Relaxed crystal structures

CdMn3O4 (Pm-3m), relaxed in r2SCAN+U:
{"group": "Pm-3m", "cell": {"a": 4.524}, "sites": [["Cd", "1a", 0, 0, 0], ["Mn", "3c", 0, 0.5, 0.5], ["O", "1b", 0.5, 0.5, 0.5], ["O", "3d", 0.5, 0, 0]]}
